Relaxed surfaces of N2Th2PbHg (P4mm)

Miller indices refer to the conventional cell with roughly a = 4.1 Å, c = 8.2 Å. A slab's termination, or an adsorbate's site, needn't be the most stable one. Unless it was free, the lattice is the bulk crystal's, which may come from another functional.

A (101) slab (4 Hg, 8 N, 4 Pb and 8 Th atoms), relaxed in r2SCAN with the first 9 atoms held:
24
Lattice="4.1007 0 0 0 9.321 0 0 0 29.1831" pbc="T T F"
Th 0 6.664 12.234
Th 2.05 3.729 13.08
N 0 4.751 13.581
Hg 0 0.963 14.008
Pb 2.05 8.006 15.175
N 2.05 3.849 15.422
Th 0 4.859 15.917
Th 2.05 1.925 16.763
N 0 2.947 17.263
N 2.05 7.205 8.03
Pb 2.05 1.865 8.309
Th 0 8.146 8.395
Th 2.05 5.377 9.449
N 0 6.424 9.865
Hg 0 2.769 10.497
Pb 2.05 0.387 11.182
N 2.05 5.685 11.76
Hg 0 8.66 17.723
Pb 2.05 6.399 18.479
N 2.05 2.15 19.157
Th 0 3.094 19.57
Th 2.05 0.24 20.394
N 0 1.128 20.846
Hg 0 6.556 20.913

A (102) slab (5 Hg, 10 N, 5 Pb and 10 Th atoms), relaxed in r2SCAN with the first 8 atoms held:
30
Lattice="4.1007 0 0 0 11.7187 0 0 0 28.8008" pbc="T T F"
N 0 7.367 12.204
N 2.05 5.932 13.668
Hg 0 0.766 14.348
Th 2.05 3.684 14.336
Th 0 6.735 14.455
Pb 2.05 9.955 14.74
N 0 4.497 15.133
N 2.05 3.062 16.597
N 2.05 11.55 7.849
Th 0 0.615 8.523
Th 2.05 9.363 8.521
Hg 0 6.221 8.563
Pb 2.05 3.679 9.016
N 0 10.145 9.237
N 2.05 8.793 10.732
Th 2.05 6.509 11.446
Hg 0 3.714 11.51
Pb 2.05 1.231 11.552
Th 0 9.6 11.566
Th 2.05 0.812 17.238
Th 0 3.884 17.37
Hg 0 9.66 17.378
Pb 2.05 7.024 17.748
N 0 1.611 18.068
N 2.05 0.243 19.566
Th 0 1.024 20.278
Hg 0 6.953 20.327
Th 2.05 9.759 20.269
Pb 2.05 4.657 20.372
N 0 10.556 20.944

A (001) slab (2 Hg, 4 N, 2 Pb and 4 Th atoms), relaxed in r2SCAN with the first 5 atoms held:
12
Lattice="4.1007 0 0 0 4.1007 0 0 0 29.862" pbc="T T F"
N 2.05 0 12.557
N 0 2.05 12.557
Th 0 0 13.682
Pb 2.05 2.05 16.18
Hg 0 0 17.713
Pb 2.05 2.05 7.806
Hg 0 0 9.22
Th 2.05 2.05 11.435
Th 2.05 2.05 19.639
N 2.05 0 20.893
N 0 2.05 20.893
Th 0 0 21.901

A (103) slab (5 Hg, 10 N, 5 Pb and 10 Th atoms), relaxed in r2SCAN with the first 11 atoms held:
30
Lattice="4.1007 0 0 0 14.8797 0 0 0 26.4649" pbc="T T F"
Th 0 5.304 11.511
N 0 2.976 11.734
Pb 2.05 8.405 12.424
Hg 0 10.963 12.537
N 2.05 1.281 12.888
Th 2.05 13.826 13.1
Th 0 1.914 13.818
N 0 14.466 14.041
Pb 2.05 5.015 14.73
Hg 0 7.572 14.844
N 2.05 12.771 15.195
Hg 0 2.665 7.981
Pb 2.05 14.785 7.956
Th 2.05 5.805 8.529
N 2.05 8.108 8.464
Th 0 8.69 9.298
N 0 6.39 9.397
Pb 2.05 12.047 9.655
Hg 0 14.376 10.37
N 2.05 4.686 10.513
Th 2.05 2.296 10.825
Th 2.05 10.411 15.371
Th 0 13.44 16.072
N 0 11.069 16.422
Pb 2.05 1.801 16.886
Hg 0 4.058 17.237
N 2.05 9.241 17.47
Th 2.05 6.873 17.632
Th 0 9.742 18.334
N 0 7.514 18.47

A (201) slab (6 Hg, 12 N, 6 Pb and 12 Th atoms), relaxed in r2SCAN with the first 14 atoms held:
36
Lattice="4.1007 0 0 0 17.2358 0 0 0 27.9335" pbc="T T F"
Pb 2.05 1.992 11.793
Hg 0 12.099 12.158
Th 2.05 5.497 12.652
N 0 6.603 12.922
N 2.05 15.22 12.922
Th 0 16.313 13.19
Pb 2.05 10.122 13.784
Hg 0 2.993 14.149
Th 2.05 13.627 14.643
N 2.05 6.115 14.914
N 0 14.733 14.914
Th 0 7.207 15.181
Pb 2.05 1.016 15.776
Hg 0 11.123 16.141
Pb 2.05 2.875 8.413
Th 2.05 6.413 8.731
N 0 7.32 8.89
N 2.05 16.202 8.992
Th 0 17.191 9.213
Pb 2.05 11.012 10.244
Hg 0 4.023 10.332
Th 2.05 14.603 10.662
N 2.05 7.042 10.867
N 0 15.676 10.913
Th 0 8.14 11.107
Th 2.05 4.565 16.723
N 0 5.645 16.946
N 2.05 14.272 16.924
Th 0 15.315 17.166
Pb 2.05 9.126 17.575
Hg 0 2.044 17.955
Th 2.05 12.679 18.56
N 0 13.662 18.804
N 2.05 5.51 18.906
Th 0 6.418 19.028
Hg 0 10.155 19.889

A (100) slab (4 Hg, 8 N, 4 Pb and 8 Th atoms), relaxed in r2SCAN with the first 12 atoms held:
24
Lattice="4.1007 0 0 0 8.3705 0 0 0 29.9724" pbc="T T F"
Pb 2.05 3.558 11.911
Th 2.05 7.166 11.911
N 0 8.304 11.911
Th 0 1.059 13.961
Hg 0 5.09 13.961
N 2.05 8.304 13.961
Pb 2.05 3.558 16.011
Th 2.05 7.166 16.011
N 0 8.304 16.011
Th 0 1.059 18.062
Hg 0 5.09 18.062
N 2.05 8.304 18.062
N 0 8.023 7.828
Th 2.05 7.098 7.907
Pb 2.05 3.595 8.439
Th 0 0.989 9.779
N 2.05 8.244 9.815
Hg 0 5.197 10.033
Pb 2.05 3.462 19.862
N 0 8.288 20.139
Th 2.05 7.192 20.153
Hg 0 4.901 21.898
Th 0 1.161 21.972
N 2.05 0.246 22.073
